Relaxed structures: Immm Na2PtO2(001) on F-43m ZnSe(110)

3 cells of Na2PtO2(001) on 2 of ZnSe(110), with [110] along [001]; the film is strained by +3.9% and +1.5% in the plane and −2.0% along its normal. The learned potential PET-MAD placed the film on the substrate, for up to three pairs of terminations. DFT then relaxed up to 6 Å on each side of the interface, with the rest of the substrate held and the rest of the film rigid, and the same atoms of each slab alone.

The interface (24 Na, 24 O, 12 Pt, 20 Se and 20 Zn atoms), relaxed in r2SCAN+rVV10:
100
Lattice="0 5.6447 0 -7.9828 0 0 0 0 51.2" pbc="T T F"
Se -3.995 4.357 6.851
Se -0.003 4.357 6.851
Zn -5.992 3.236 7.483
Zn -2 3.236 7.483
Zn -3.991 5.633 8.919
Zn 0.001 5.633 8.919
Se -5.988 1.408 9.021
Se -1.996 1.408 9.021
Zn -5.986 2.833 11.019
Zn -1.994 2.833 11.019
Se -3.991 4.252 10.976
Se 0 4.252 10.976
Zn -3.991 0 12.989
Zn 0 0 12.989
Se -5.987 1.411 12.989
Se -1.996 1.411 12.989
Zn -5.987 2.822 14.985
Zn -1.996 2.822 14.985
Se -3.991 4.234 14.985
Se 0 4.234 14.985
Zn -3.991 0 16.98
Zn 0 0 16.98
Se -5.987 1.411 16.98
Se -1.996 1.411 16.98
Zn -5.987 2.822 18.976
Zn -1.996 2.822 18.976
Se -3.991 4.234 18.976
Se 0 4.234 18.976
Zn -3.985 0.029 20.942
Se -5.996 1.425 20.985
Se -1.985 1.437 20.998
Zn -0.005 5.64 20.971
Se -3.989 4.216 22.916
Zn -5.991 2.819 23.026
Se -0.004 4.25 23.006
Zn -1.997 2.8 23.068
Zn -3.991 0.332 24.506
Zn -7.972 0.438 24.59
Se -2.025 1.52 25.144
Se -5.948 1.559 25.086
Na -6.643 3.371 27.523
Na -4.026 1.565 27.616
Na -1.405 5.299 27.665
O -7.98 1.489 27.754
O -2.66 3.406 27.783
O -5.288 5.254 27.758
Pt -6.658 0.535 29.014
Pt -1.341 2.417 29.024
Pt -3.996 4.307 29.046
O -0.023 1.441 30.307
O -2.673 3.337 30.331
O -5.356 5.226 30.323
Na -4.01 1.455 30.713
Na -6.674 3.334 30.694
Na -1.35 5.214 30.724
Na -6.674 0.514 32.013
Na -1.349 2.393 32.015
Na -4.019 4.28 32.017
O -2.681 0.514 32.388
O -5.343 2.395 32.386
O -0.02 4.275 32.387
Pt -4.013 1.453 33.663
Pt -6.674 3.334 33.663
Pt -1.352 5.216 33.663
O -2.683 0.51 34.949
O -5.344 2.391 34.949
O -0.022 4.273 34.949
Na -6.675 0.511 35.279
Na -1.353 2.392 35.279
Na -4.014 4.274 35.279
Na -4.014 1.451 36.628
Na -6.675 3.333 36.628
Na -1.353 5.214 36.628
O -0.022 1.45 36.958
O -2.683 3.332 36.958
O -5.344 5.213 36.958
Pt -6.674 0.512 38.244
Pt -1.352 2.393 38.244
Pt -4.013 4.275 38.244
O -0.022 1.451 39.529
O -2.683 3.332 39.529
O -5.344 5.214 39.529
Na -4.012 1.45 39.895
Na -6.673 3.331 39.895
Na -1.351 5.213 39.895
Na -6.677 0.511 41.194
Na -1.355 2.393 41.194
Na -4.016 4.274 41.194
O -2.682 0.509 41.604
O -5.343 2.39 41.604
O -0.022 4.272 41.604
Pt -4.005 1.461 42.893
Pt -6.666 3.343 42.893
Pt -1.344 5.224 42.893
O -2.662 0.535 44.149
O -5.323 2.416 44.149
O -0.001 4.298 44.149
Na -6.661 0.54 44.316
Na -1.339 2.421 44.316
Na -4 4.303 44.316

The strained slab of Immm Na2PtO2(001) alone (24 Na, 24 O and 12 Pt atoms), relaxed in r2SCAN+rVV10:
60
Lattice="0 5.6447 0 -7.9828 0 0 0 0 30.24" pbc="T T F"
Na -3.997 1.513 6.775
Na -6.657 3.394 6.772
Na -1.336 5.277 6.774
O -7.972 1.506 6.925
O -2.65 3.388 6.924
O -5.311 5.269 6.925
Pt -6.661 0.54 8.19
Pt -1.34 2.421 8.191
Pt -4 4.303 8.191
O -0.028 1.452 9.482
O -2.689 3.333 9.482
O -5.35 5.215 9.482
Na -4.014 1.45 9.879
Na -6.676 3.332 9.879
Na -1.353 5.213 9.879
Na -6.678 0.511 11.176
Na -1.357 2.393 11.176
Na -4.018 4.275 11.176
O -2.684 0.509 11.551
O -5.346 2.391 11.551
O -0.024 4.272 11.551
Pt -4.018 1.447 12.828
Pt -6.679 3.328 12.828
Pt -1.357 5.21 12.828
O -2.688 0.504 14.114
O -5.348 2.385 14.114
O -0.027 4.267 14.114
Na -6.68 0.505 14.443
Na -1.358 2.386 14.443
Na -4.019 4.268 14.443
Na -4.019 1.445 15.793
Na -6.68 3.327 15.793
Na -1.358 5.208 15.793
O -0.027 1.444 16.123
O -2.688 3.325 16.123
O -5.349 5.207 16.123
Pt -6.679 0.506 17.408
Pt -1.357 2.387 17.408
Pt -4.018 4.269 17.408
O -0.027 1.445 18.694
O -2.688 3.326 18.694
O -5.348 5.208 18.694
Na -4.017 1.444 19.06
Na -6.678 3.325 19.06
Na -1.356 5.207 19.06
Na -6.682 0.505 20.359
Na -1.36 2.387 20.359
Na -4.021 4.268 20.359
O -2.687 0.502 20.769
O -5.348 2.384 20.769
O -0.026 4.266 20.769
Pt -4.009 1.455 22.057
Pt -6.67 3.337 22.057
Pt -1.348 5.218 22.057
O -2.667 0.529 23.314
O -5.328 2.41 23.314
O -0.006 4.292 23.314
Na -6.666 0.533 23.48
Na -1.344 2.415 23.48
Na -4.005 4.297 23.48
